Relaxed structures: Pnnm InS(010) on Pnma SnS(100)

1 cell of InS(010) on 1 of SnS(100), with [001] along [010]; the film is strained by +0.2% and −1.4% in the plane and +0.9% along its normal. The learned potential PET-MAD placed the film on the substrate, for up to three pairs of terminations. DFT then relaxed up to 6 Å on each side of the interface, with the rest of the substrate held and the rest of the film rigid, and the same atoms of each slab alone.

The interface (10 In, 18 S and 8 Sn atoms), relaxed in r2SCAN+rVV10:
36
Lattice="3.9622 0 0 0 4.4259 0 0 0 61.44" pbc="T T F"
Sn 2.967 3.968 6.945
S 0.986 2.235 7.308
S 2.965 0.009 9.509
Sn 0.98 1.739 9.857
Sn 2.972 2.769 12.555
S 0.991 0.069 12.902
S 2.972 2.282 15.146
Sn 0.991 0.557 15.492
Sn 2.972 3.869 18.137
S 0.991 2.144 18.483
S 2.972 4.356 20.728
Sn 0.991 1.656 21.074
Sn 3.031 3.149 23.391
S 1.039 0.285 23.785
Sn 0.72 1.867 26.613
S 2.705 0.164 27.062
S 0.742 2.277 29.169
In 2.724 3.882 29.509
In 2.746 0.512 32.085
S 0.764 2.111 32.449
S 2.749 4.315 34.529
In 0.769 2.728 34.894
In 0.767 1.733 37.484
S 2.75 0.146 37.849
S 0.769 2.357 39.929
In 2.748 3.945 40.292
In 2.751 0.513 42.885
S 0.768 2.098 43.249
S 2.749 4.315 45.328
In 0.769 2.728 45.693
In 0.767 1.733 48.284
S 2.75 0.146 48.649
S 0.769 2.353 50.748
In 2.75 3.942 51.086
In 2.738 0.833 53.528
S 0.759 1.899 54.501

The slab of Pnma SnS(100) alone (8 S and 8 Sn atoms), relaxed in r2SCAN+rVV10:
16
Lattice="3.9622 0 0 0 4.4259 0 0 0 33.6" pbc="T T F"
Sn 2.967 3.968 6.927
S 0.986 2.235 7.291
S 2.965 0.009 9.492
Sn 0.98 1.739 9.84
Sn 2.972 2.769 12.538
S 0.991 0.069 12.884
S 2.972 2.282 15.128
Sn 0.991 0.557 15.475
Sn 2.972 3.869 18.12
S 0.991 2.144 18.466
S 2.972 4.356 20.71
Sn 0.991 1.656 21.056
Sn 2.976 2.7 23.738
S 0.995 0.013 24.105
S 2.977 2.216 26.294
Sn 0.996 0.48 26.656

The strained slab of Pnnm InS(010) alone (10 In and 10 S atoms), relaxed in r2SCAN+rVV10:
20
Lattice="3.9622 0 0 0 4.4259 0 0 0 40.32" pbc="T T F"
S 0.79 2.511 7.226
In 2.771 3.507 8.251
In 2.778 0.444 10.661
S 0.796 2.041 11.007
S 2.779 4.248 13.1
In 0.8 2.661 13.465
In 0.797 1.666 16.056
S 2.78 0.08 16.421
S 0.799 2.29 18.5
In 2.778 3.879 18.863
In 2.781 0.446 21.456
S 0.798 2.031 21.821
S 2.779 4.248 23.899
In 0.8 2.661 24.264
In 0.797 1.666 26.855
S 2.78 0.08 27.22
S 0.799 2.286 29.319
In 2.78 3.875 29.657
In 2.768 0.766 32.099
S 0.789 1.832 33.072
